Relaxed structures: Fm-3m Na2O(110) on P42/mnm SnO2(110)

3 cells of Na2O(110) on 3 of SnO2(110), with [1-1-2] along [1-10]; the film is strained by +1.7% and +0.5% in the plane and −0.6% along its normal. The learned potential PET-MAD placed the film on the substrate, for up to three pairs of terminations. DFT then relaxed up to 6 Å on each side of the interface, with the rest of the substrate held and the rest of the film rigid, and the same atoms of each slab alone.

The interface (60 Na, 102 O and 36 Sn atoms), relaxed in r2SCAN+rVV10:
198
Lattice="0 6.7203 0 -9.6145 0 0 0 0 51.84" pbc="T T F"
O -6.411 0 6.717
O -3.206 0 6.717
O -0.001 0 6.717
O -8.012 2.111 7.89
O -4.807 2.111 7.89
O -1.602 2.111 7.89
O -8.013 4.6 7.888
O -4.808 4.6 7.888
O -1.603 4.6 7.888
Sn -8.012 6.716 7.883
Sn -4.808 6.716 7.883
Sn -1.603 6.716 7.883
Sn -6.411 3.356 8.153
Sn -3.206 3.356 8.153
Sn -0.001 3.356 8.153
O -9.613 6.716 9.33
O -6.408 6.716 9.33
O -3.203 6.716 9.33
O -6.41 3.359 10.146
O -3.205 3.359 10.146
O -0.001 3.359 10.146
O -8.012 1.313 11.423
O -4.807 1.313 11.423
O -1.602 1.313 11.423
O -8.012 5.403 11.425
O -4.807 5.403 11.425
O -1.603 5.403 11.425
Sn -6.41 6.718 11.377
Sn -3.205 6.718 11.377
Sn 0 6.718 11.377
Sn -8.012 3.358 11.466
Sn -4.808 3.358 11.466
Sn -1.603 3.358 11.466
O -6.41 3.36 12.723
O -3.205 3.36 12.723
O 0 3.36 12.723
O -6.41 0 13.47
O -3.205 0 13.47
O 0 0 13.47
Sn -8.012 0 14.777
Sn -4.807 0 14.777
Sn -1.602 0 14.777
O -8.012 2.054 14.777
O -4.807 2.054 14.777
O -1.602 2.054 14.777
Sn -6.41 3.36 14.777
Sn -3.205 3.36 14.777
Sn 0 3.36 14.777
O -8.012 4.666 14.777
O -4.807 4.666 14.777
O -1.602 4.666 14.777
O -6.41 0 16.083
O -3.205 0 16.083
O 0 0 16.083
O -6.41 3.36 16.831
O -3.205 3.36 16.831
O 0 3.36 16.831
Sn -6.41 0 18.137
Sn -3.205 0 18.137
Sn 0 0 18.137
O -8.012 1.306 18.137
O -4.807 1.306 18.137
O -1.602 1.306 18.137
Sn -8.012 3.36 18.137
Sn -4.807 3.36 18.137
Sn -1.602 3.36 18.137
O -8.012 5.414 18.137
O -4.807 5.414 18.137
O -1.602 5.414 18.137
O -6.41 3.36 19.443
O -3.205 3.36 19.443
O 0 3.36 19.443
O -6.41 0 20.191
O -3.205 0 20.191
O 0 0 20.191
O -8.022 2.049 21.501
O -4.801 2.049 21.485
O -1.603 2.047 21.514
Sn -6.409 3.362 21.458
Sn -3.207 3.357 21.488
Sn -0.003 3.361 21.48
O -8.021 4.667 21.477
O -4.796 4.67 21.48
O -1.609 4.668 21.502
Sn -8.048 6.717 21.462
Sn -4.771 6.719 21.458
Sn -1.603 6.717 21.596
O -6.404 6.704 22.698
O -3.235 0.003 22.905
O -9.588 6.694 22.897
O -6.405 3.383 23.465
O -3.217 3.364 23.539
O -0.015 3.387 23.525
Sn -6.404 0.007 24.634
Sn -8.021 3.337 24.786
Sn -4.827 3.38 24.827
O -7.963 1.268 24.919
Sn -1.613 3.367 24.857
O -4.883 1.302 24.959
O -1.567 1.307 24.974
O -7.915 5.415 24.972
O -1.62 5.423 25.004
O -4.874 5.45 25.038
Sn -3.22 0.049 25.082
Sn -9.578 6.68 25.076
O -6.448 3.299 26.042
O -9.61 3.356 26.171
O -3.22 3.357 26.182
O -3.301 0.114 27.099
O -9.418 6.656 27.1
Na -1.391 1.579 27.35
Na -7.486 5.048 27.401
Na -1.69 5.193 27.415
Na -5.178 1.792 27.515
Na -8.219 2.297 27.693
Na -4.398 4.665 27.668
O -6.264 3.532 28.519
Na -3.834 0.044 29.495
Na -8.631 0.193 29.515
O -2.902 4.654 29.744
O -6.223 0.171 29.837
O -9.523 2.324 29.776
Na -2.239 2.498 29.914
Na -0.558 4.497 29.884
Na -6.999 2.314 30.083
Na -5.496 4.721 30.079
Na -5.339 1.221 31.726
Na -0.592 1.214 31.693
O -3.009 1.274 31.68
O -9.435 5.722 31.677
Na -7.107 5.804 31.735
Na -2.236 5.779 31.674
Na -8.606 3.499 31.78
Na -3.846 3.509 31.763
O -6.225 3.51 31.896
Na -8.624 0.145 33.676
O -6.225 0.143 33.676
Na -3.822 0.141 33.676
O -9.43 2.384 33.676
Na -7.027 2.381 33.676
Na -2.215 2.385 33.676
Na -5.419 4.625 33.676
O -3.02 4.624 33.676
Na -0.617 4.621 33.676
Na -5.419 1.265 35.595
O -3.02 1.264 35.594
Na -0.617 1.261 35.595
Na -8.624 3.505 35.595
O -6.225 3.504 35.594
Na -3.822 3.501 35.595
O -9.43 5.744 35.594
Na -7.027 5.741 35.595
Na -2.215 5.745 35.595
Na -8.624 0.145 37.514
O -6.225 0.143 37.513
Na -3.822 0.141 37.514
O -9.43 2.384 37.513
Na -7.027 2.381 37.514
Na -2.215 2.385 37.514
Na -5.419 4.625 37.514
O -3.02 4.624 37.513
Na -0.617 4.621 37.514
Na -5.419 1.265 39.432
O -3.02 1.264 39.432
Na -0.617 1.261 39.432
Na -8.624 3.505 39.432
O -6.225 3.504 39.432
Na -3.822 3.501 39.432
O -9.43 5.744 39.432
Na -7.027 5.741 39.432
Na -2.215 5.745 39.432
Na -8.62 0.148 41.338
O -6.223 0.142 41.32
Na -3.825 0.139 41.338
O -9.428 2.383 41.32
Na -7.03 2.379 41.338
Na -2.211 2.388 41.338
Na -5.415 4.628 41.338
O -3.019 4.623 41.32
Na -0.62 4.619 41.338
Na -5.42 1.267 43.236
Na -0.621 1.251 43.234
Na -8.625 3.507 43.236
Na -3.826 3.491 43.234
Na -7.031 5.731 43.234
Na -2.216 5.747 43.236
O -3.02 1.262 43.321
O -6.225 3.502 43.321
O -9.43 5.742 43.321
O -6.226 0.14 45.041
O -9.43 2.38 45.041
O -3.021 4.62 45.041
Na -3.891 0.054 45.191
Na -8.556 0.227 45.192
Na -7.096 2.294 45.191
Na -2.146 2.467 45.192
Na -0.686 4.534 45.191
Na -5.351 4.707 45.192

The strained slab of Fm-3m Na2O(110) alone (60 Na and 30 O atoms), relaxed in r2SCAN+rVV10:
90
Lattice="0 6.7203 0 -9.6145 0 0 0 0 30.72" pbc="T T F"
Na -0.691 1.167 6.725
Na -5.356 1.336 6.731
Na -3.894 3.404 6.721
Na -8.557 3.577 6.721
Na -7.1 5.646 6.726
Na -2.149 5.816 6.722
O -3.024 1.25 6.876
O -6.229 3.492 6.876
O -9.435 5.731 6.874
O -6.228 0.133 8.592
O -9.433 2.373 8.591
O -3.024 4.61 8.594
Na -8.626 0.139 8.68
Na -3.826 0.117 8.68
Na -7.037 2.362 8.683
Na -2.215 2.379 8.682
Na -5.423 4.624 8.679
Na -0.627 4.602 8.682
O -3.02 1.25 10.598
Na -0.627 1.244 10.579
Na -5.419 1.258 10.576
Na -8.623 3.496 10.576
O -6.227 3.491 10.599
Na -3.829 3.487 10.577
O -9.431 5.733 10.596
Na -7.034 5.729 10.58
Na -2.216 5.736 10.581
Na -8.627 0.134 12.483
O -6.228 0.133 12.483
Na -3.825 0.13 12.483
O -9.433 2.373 12.483
Na -7.03 2.37 12.483
Na -2.218 2.374 12.483
Na -5.423 4.614 12.483
O -3.023 4.613 12.483
Na -0.621 4.61 12.483
Na -0.621 1.25 14.402
Na -5.423 1.254 14.402
O -3.023 1.253 14.402
Na -8.627 3.494 14.402
O -6.228 3.493 14.402
Na -3.825 3.49 14.402
O -9.433 5.733 14.402
Na -7.03 5.73 14.402
Na -2.218 5.734 14.402
Na -8.627 0.134 16.321
O -6.228 0.133 16.32
Na -3.825 0.13 16.321
O -9.433 2.373 16.32
Na -7.03 2.37 16.321
Na -2.218 2.374 16.321
Na -5.423 4.614 16.321
O -3.023 4.613 16.32
Na -0.621 4.61 16.321
Na -0.621 1.25 18.24
Na -5.423 1.254 18.24
O -3.023 1.253 18.239
Na -8.627 3.494 18.24
O -6.228 3.493 18.239
Na -3.825 3.49 18.24
O -9.433 5.733 18.239
Na -7.03 5.73 18.24
Na -2.218 5.734 18.24
Na -8.623 0.138 20.145
O -6.227 0.132 20.127
Na -3.828 0.128 20.145
O -9.431 2.372 20.127
Na -7.033 2.368 20.145
Na -2.214 2.378 20.145
Na -5.419 4.618 20.145
O -3.022 4.612 20.127
Na -0.624 4.608 20.145
Na -0.625 1.24 22.042
Na -5.423 1.256 22.043
Na -8.628 3.497 22.043
Na -3.829 3.481 22.042
Na -7.034 5.721 22.042
Na -2.219 5.737 22.043
O -3.024 1.251 22.128
O -6.229 3.491 22.128
O -9.433 5.731 22.128
O -6.229 0.129 23.849
O -9.434 2.369 23.849
O -3.024 4.609 23.849
Na -3.894 0.043 23.999
Na -8.559 0.216 23.999
Na -7.099 2.283 23.999
Na -2.149 2.456 23.999
Na -0.689 4.523 23.999
Na -5.354 4.696 23.999
